Relaxed structures from a DFT study of the reaction O-H* + O-BCl2* → (O)2BCl* + HCl (later ligand exchange; following O-H* + BCl3 → O-BCl2* + HCl; the grafted B is bonded to one O of the surface) on hydroxylated α-Al2O3(0001), with 15.3 bridging OH per nm²

They can include metastable forms and reference structures, such as a clean host or a free molecule. Learned potentials proposed many of the starting structures, and made any amorphous part.

A slab (Al49BClH19O84), relaxed in r2SCAN+rVV10 with the first 35 atoms held:
154
Lattice="12.5758 0 0 -6.2879 10.891 0 0 0 22.5" pbc="T T F"
Al 0.001 0 6
Al 8.085 1.556 6
Al 3.594 3.112 6
Al -0.897 4.668 6
Al 7.187 6.224 6
Al 2.696 7.78 6
Al -1.796 9.335 6
O 11.002 0.59 6.137
O 1.299 1.069 6.137
O 3.871 1.453 6.137
O 6.511 2.146 6.137
O 9.383 2.625 6.137
O -0.621 3.009 6.137
O 2.019 3.702 6.137
O 4.892 4.181 6.137
O 7.464 4.565 6.137
O -2.472 5.258 6.137
O 0.401 5.737 6.137
O 2.972 6.121 6.137
O 5.612 6.814 6.137
O -4.091 7.293 6.137
O -1.519 7.677 6.137
O 1.121 8.369 6.137
O 3.994 8.848 6.137
O 6.565 9.233 6.137
O -3.37 9.925 6.137
O -0.498 10.404 6.137
O 2.074 10.788 6.137
Al 5.39 1.038 7.002
Al 0.899 2.594 7.002
Al 8.984 4.149 7.002
Al 4.492 5.705 7.002
Al 0.001 7.261 7.002
Al -4.49 8.817 7.002
Al 3.594 10.373 7.002
Al 2.696 0.518 7.281
Al 10.777 2.074 7.28
Al 6.291 3.631 7.283
Al 1.797 5.188 7.277
Al -2.695 6.743 7.281
Al 5.392 8.297 7.28
Al 0.899 9.856 7.282
O 4.275 0.072 8.288
O 6.787 0.56 8.28
O 9.596 0.93 8.279
O -0.216 1.618 8.279
O 2.296 2.115 8.283
O 5.105 2.49 8.284
O 7.868 3.174 8.28
O 10.381 3.667 8.275
O 0.612 4.046 8.283
O 3.376 4.731 8.279
O 5.891 5.224 8.279
O 8.701 5.598 8.277
O -1.117 6.293 8.276
O 1.399 6.785 8.277
O 4.209 7.156 8.272
O 6.976 7.844 8.277
O -3.088 8.343 8.277
O -0.281 8.716 8.284
O 2.476 9.398 8.284
O 4.992 9.892 8.275
O -4.773 10.271 8.277
Al -0.912 4.668 9.149
Al 2.7 7.777 9.149
Al 6.288 10.884 9.145
Al 8.084 1.554 9.157
Al 3.597 3.11 9.151
Al 7.195 6.221 9.158
Al -1.796 9.34 9.16
Al 5.39 1.042 9.625
Al 0.885 2.585 9.601
Al 8.977 4.144 9.619
Al 4.507 5.707 9.602
Al -0.012 7.282 9.604
Al -4.482 8.812 9.609
Al 3.587 10.371 9.614
O 0.197 5.652 10.445
O 2.979 6.339 10.443
O 5.807 6.71 10.446
O 6.571 9.457 10.45
O 8.357 0.115 10.465
O 11.186 0.47 10.465
O 1.108 0.968 10.473
O 3.864 1.691 10.487
O 6.685 2.039 10.477
O 9.2 2.512 10.464
O -0.623 3.221 10.462
O 2.2 3.593 10.463
O 4.686 4.086 10.479
O 7.463 4.784 10.463
O -2.281 5.136 10.465
O 8.311 7.183 10.461
O -1.523 7.908 10.463
O 1.311 8.234 10.493
O 3.815 8.735 10.461
O -3.184 9.82 10.468
O -0.681 10.299 10.477
Al 1.757 5.198 11.255
Al 2.693 0.523 11.382
Al 10.778 2.064 11.395
Al 6.287 3.642 11.429
Al -2.683 6.739 11.393
Al 5.421 8.289 11.368
Al 0.91 9.845 11.404
Al 8.059 1.578 11.728
Al 3.581 3.17 11.732
Al -0.917 4.671 11.735
Al 7.185 6.224 11.737
Al 2.709 7.791 11.73
Al -1.812 9.365 11.737
Al 6.255 10.877 11.713
O 4.052 0.012 12.627
O 6.931 0.436 12.601
O 9.601 1.09 12.567
O 2.384 2.071 12.619
O 5.078 2.703 12.623
O 7.651 3.088 12.618
O -2.022 3.535 12.617
O 0.645 4.326 12.569
O 6.063 5.113 12.609
O 8.729 5.755 12.551
O -1.313 6.205 12.609
O 4.281 7.316 12.557
O 6.794 7.769 12.602
O -2.942 8.231 12.609
H 7.566 8.358 12.622
O -0.268 8.857 12.573
O 2.281 9.299 12.628
O 5.142 9.751 12.598
O -4.763 10.457 12.553
H 4.804 0.627 12.678
O -0.446 1.48 12.653
H 0.394 1.948 12.708
H 8.371 3.734 12.694
O 3.141 4.685 12.66
H 5.182 5.506 12.668
O 1.789 6.549 12.714
H -0.578 6.833 12.683
H 3.024 9.925 12.672
H 1.052 3.477 12.764
B 2.61 5.685 13.387
H 5.526 9.474 13.434
H 7.266 0.197 13.468
H 9.762 1.346 13.475
H 2.753 1.8 13.465
H 5.282 3.113 13.469
H -1.646 3.293 13.467
H 8.858 5.921 13.484
H 4.409 7.599 13.465
H -2.592 7.943 13.455
H -0.068 9.055 13.488
H -4.564 10.588 13.478
Cl 2.936 5.856 15.137

A slab (Al49BClH19O84), relaxed in r2SCAN+rVV10 with the first 35 atoms held:
154
Lattice="12.5758 0 0 -6.2879 10.891 0 0 0 22.5" pbc="T T F"
Al 0.001 0 6
Al 8.085 1.556 6
Al 3.594 3.112 6
Al -0.897 4.668 6
Al 7.187 6.224 6
Al 2.696 7.78 6
Al -1.796 9.335 6
O 11.002 0.59 6.137
O 1.299 1.069 6.137
O 3.871 1.453 6.137
O 6.511 2.146 6.137
O 9.383 2.625 6.137
O -0.621 3.009 6.137
O 2.019 3.702 6.137
O 4.892 4.181 6.137
O 7.464 4.565 6.137
O -2.472 5.258 6.137
O 0.401 5.737 6.137
O 2.972 6.121 6.137
O 5.612 6.814 6.137
O -4.091 7.293 6.137
O -1.519 7.677 6.137
O 1.121 8.369 6.137
O 3.994 8.848 6.137
O 6.565 9.233 6.137
O -3.37 9.925 6.137
O -0.498 10.404 6.137
O 2.074 10.788 6.137
Al 5.39 1.038 7.002
Al 0.899 2.594 7.002
Al 8.984 4.149 7.002
Al 4.492 5.705 7.002
Al 0.001 7.261 7.002
Al -4.49 8.817 7.002
Al 3.594 10.373 7.002
Al 2.695 0.519 7.282
Al 10.778 2.073 7.28
Al 6.289 3.63 7.282
Al 1.798 5.187 7.279
Al -2.695 6.744 7.279
Al 5.391 8.3 7.282
Al 0.9 9.856 7.282
O 4.278 0.069 8.285
O 6.789 0.561 8.281
O 9.597 0.932 8.279
O -0.216 1.62 8.281
O 2.297 2.115 8.281
O 5.108 2.491 8.283
O 7.866 3.176 8.283
O 10.377 3.668 8.273
O 0.614 4.046 8.281
O 3.377 4.726 8.281
O 5.89 5.224 8.28
O 8.697 5.599 8.275
O -1.117 6.29 8.275
O 1.398 6.783 8.278
O 4.207 7.153 8.277
O 6.973 7.848 8.275
O -3.088 8.343 8.275
O -0.279 8.713 8.284
O 2.475 9.398 8.283
O 4.992 9.894 8.276
O -4.772 10.271 8.278
Al -0.909 4.665 9.137
Al 7.188 6.228 9.144
Al 8.087 1.552 9.158
Al 3.599 3.104 9.155
Al 2.699 7.778 9.157
Al -1.794 9.339 9.156
Al 6.289 10.886 9.158
Al 5.392 1.037 9.623
Al 0.885 2.581 9.607
Al 8.969 4.147 9.612
Al 4.5 5.707 9.608
Al -0.004 7.275 9.602
Al -4.485 8.828 9.61
Al 3.592 10.37 9.617
O 0.194 5.642 10.45
O 2.963 6.318 10.447
O 8.315 7.191 10.448
O 8.359 0.117 10.465
O 11.188 0.479 10.466
O 1.115 0.969 10.472
O 3.874 1.688 10.475
O 6.687 2.039 10.481
O 9.189 2.518 10.466
O -0.633 3.235 10.453
O 2.198 3.585 10.47
O 4.689 4.088 10.491
O 7.458 4.793 10.467
O -2.296 5.149 10.457
O 5.809 6.71 10.451
O -1.517 7.903 10.46
O 1.315 8.219 10.496
O 3.809 8.733 10.455
O 6.572 9.467 10.455
O -3.176 9.82 10.469
O -0.669 10.293 10.475
Al 1.748 5.167 11.273
Al 2.704 0.526 11.399
Al 10.772 2.067 11.389
Al 6.286 3.647 11.406
Al -2.688 6.752 11.381
Al 5.41 8.318 11.388
Al 0.928 9.83 11.399
Al 12.557 0.024 11.74
Al 8.051 1.577 11.734
Al 3.571 3.157 11.745
Al -0.957 4.682 11.707
Al 7.196 6.266 11.705
Al 2.732 7.758 11.744
Al -1.797 9.361 11.729
O 0.579 4.219 12.545
O 6.943 0.423 12.616
O 9.596 1.103 12.566
O -0.432 1.551 12.626
O 2.45 2.016 12.612
O 5.104 2.701 12.597
O 7.645 3.109 12.631
O 10.505 3.556 12.6
O 6.022 5.179 12.592
O 8.719 5.772 12.559
O -1.32 6.21 12.616
O 4.297 7.363 12.576
O 6.81 7.79 12.59
O -2.933 8.232 12.601
H 7.559 8.406 12.619
O -0.255 8.837 12.568
O 2.29 9.278 12.619
O 5.126 9.787 12.581
O -4.757 10.449 12.566
O -2.205 10.88 12.632
H 4.837 0.6 12.666
H 0.316 2.172 12.655
H 8.402 3.717 12.665
O 3.129 4.67 12.674
O 1.782 6.514 12.741
H 4.678 6.471 12.651
H -0.599 6.859 12.651
H 3.056 9.875 12.673
H -1.692 3.28 13.438
B 2.637 5.674 13.409
H -2.577 7.959 13.449
H 5.366 9.417 13.434
H 7.319 0.156 13.458
H 9.782 1.318 13.479
H 2.806 1.742 13.461
H 5.273 2.946 13.506
H 0.634 4.528 13.452
H 6.312 4.96 13.48
H 8.877 6.023 13.468
H -0.057 9.046 13.481
H -4.594 10.645 13.488
Cl 2.891 5.777 15.171

A slab (Al49BClH19O84), relaxed in r2SCAN+rVV10 with the first 35 atoms held:
154
Lattice="12.5758 0 0 -6.2879 10.891 0 0 0 22.5" pbc="T T F"
Al 0.001 0 6
Al 8.085 1.556 6
Al 3.594 3.112 6
Al -0.897 4.668 6
Al 7.187 6.224 6
Al 2.696 7.78 6
Al -1.796 9.335 6
O 11.002 0.59 6.137
O 1.299 1.069 6.137
O 3.871 1.453 6.137
O 6.511 2.146 6.137
O 9.383 2.625 6.137
O -0.621 3.009 6.137
O 2.019 3.702 6.137
O 4.892 4.181 6.137
O 7.464 4.565 6.137
O -2.472 5.258 6.137
O 0.401 5.737 6.137
O 2.972 6.121 6.137
O 5.612 6.814 6.137
O -4.091 7.293 6.137
O -1.519 7.677 6.137
O 1.121 8.369 6.137
O 3.994 8.848 6.137
O 6.565 9.233 6.137
O -3.37 9.925 6.137
O -0.498 10.404 6.137
O 2.074 10.788 6.137
Al 5.39 1.038 7.002
Al 0.899 2.594 7.002
Al 8.984 4.149 7.002
Al 4.492 5.705 7.002
Al 0.001 7.261 7.002
Al -4.49 8.817 7.002
Al 3.594 10.373 7.002
Al 2.696 0.519 7.282
Al 10.778 2.074 7.28
Al 6.29 3.631 7.283
Al 1.798 5.186 7.278
Al -2.697 6.743 7.28
Al 5.392 8.298 7.281
Al 0.899 9.856 7.282
O 4.277 0.069 8.285
O 6.789 0.559 8.279
O 9.597 0.93 8.278
O -0.216 1.62 8.28
O 2.297 2.117 8.282
O 5.107 2.49 8.282
O 7.867 3.175 8.28
O 10.379 3.668 8.272
O 0.614 4.047 8.281
O 3.375 4.73 8.282
O 5.888 5.225 8.28
O 8.698 5.6 8.276
O -1.116 6.291 8.275
O 1.399 6.783 8.279
O 4.207 7.155 8.275
O 6.973 7.846 8.277
O -3.089 8.342 8.277
O -0.281 8.713 8.285
O 2.476 9.397 8.284
O 4.992 9.893 8.278
O -4.772 10.271 8.277
Al -0.91 4.665 9.139
Al 2.7 7.777 9.147
Al 8.084 1.554 9.156
Al 3.601 3.106 9.155
Al 7.19 6.225 9.157
Al -1.796 9.34 9.158
Al -6.284 10.887 9.151
Al 5.393 1.039 9.623
Al 0.887 2.584 9.606
Al 8.969 4.147 9.615
Al 4.501 5.703 9.607
Al -0.011 7.276 9.602
Al -4.484 8.819 9.611
Al 3.591 10.374 9.614
O 0.199 5.647 10.45
O 5.799 6.715 10.45
O 8.36 0.113 10.465
O 11.189 0.477 10.466
O 1.116 0.968 10.468
O 3.874 1.685 10.477
O 6.688 2.036 10.475
O 9.197 2.514 10.458
O -0.628 3.236 10.455
O 2.198 3.586 10.471
O 4.683 4.084 10.484
O 7.458 4.788 10.462
O -2.292 5.148 10.457
O 2.972 6.332 10.458
O 8.303 7.188 10.46
O -1.522 7.902 10.464
O 1.31 8.229 10.493
O 3.813 8.736 10.463
O 6.574 9.466 10.453
O -3.18 9.818 10.47
O -0.675 10.292 10.474
Al 1.751 5.168 11.276
Al 2.704 0.523 11.398
Al 10.774 2.07 11.389
Al 6.287 3.642 11.428
Al -2.7 6.747 11.392
Al 5.422 8.309 11.365
Al 0.912 9.844 11.4
Al -0.017 0.03 11.726
Al 8.057 1.578 11.727
Al 3.577 3.145 11.743
Al -0.952 4.686 11.709
Al 7.175 6.232 11.736
Al 2.701 7.787 11.721
Al -1.805 9.356 11.733
O 0.591 4.233 12.548
O 8.72 5.763 12.55
O 6.934 0.428 12.602
O 9.601 1.092 12.564
O -0.427 1.549 12.624
O 2.447 2.013 12.613
O 5.096 2.7 12.617
O 7.654 3.088 12.616
O 10.517 3.553 12.604
O 6.067 5.114 12.613
O -1.319 6.211 12.618
O 4.271 7.324 12.569
O 6.783 7.778 12.602
O -2.945 8.231 12.603
H 7.546 8.378 12.63
O -0.259 8.837 12.569
O 2.281 9.292 12.628
O 5.149 9.778 12.602
O -4.764 10.447 12.568
O -2.21 10.877 12.633
H 4.827 0.604 12.679
H 0.323 2.166 12.658
H 8.38 3.726 12.688
O 3.153 4.671 12.672
H 5.185 5.502 12.673
O 1.799 6.521 12.734
H -0.606 6.868 12.651
H 3.027 9.915 12.67
H -1.675 3.278 13.439
H 0.651 4.575 13.442
B 2.718 5.724 13.372
H 5.541 9.492 13.431
H 7.277 0.187 13.465
H 9.765 1.341 13.474
H 2.826 1.745 13.454
H 5.302 3.098 13.467
H 8.843 5.93 13.483
H 4.403 7.648 13.462
H -2.611 7.951 13.457
H -0.066 9.049 13.483
H -4.594 10.677 13.481
Cl 3.078 5.935 15.117
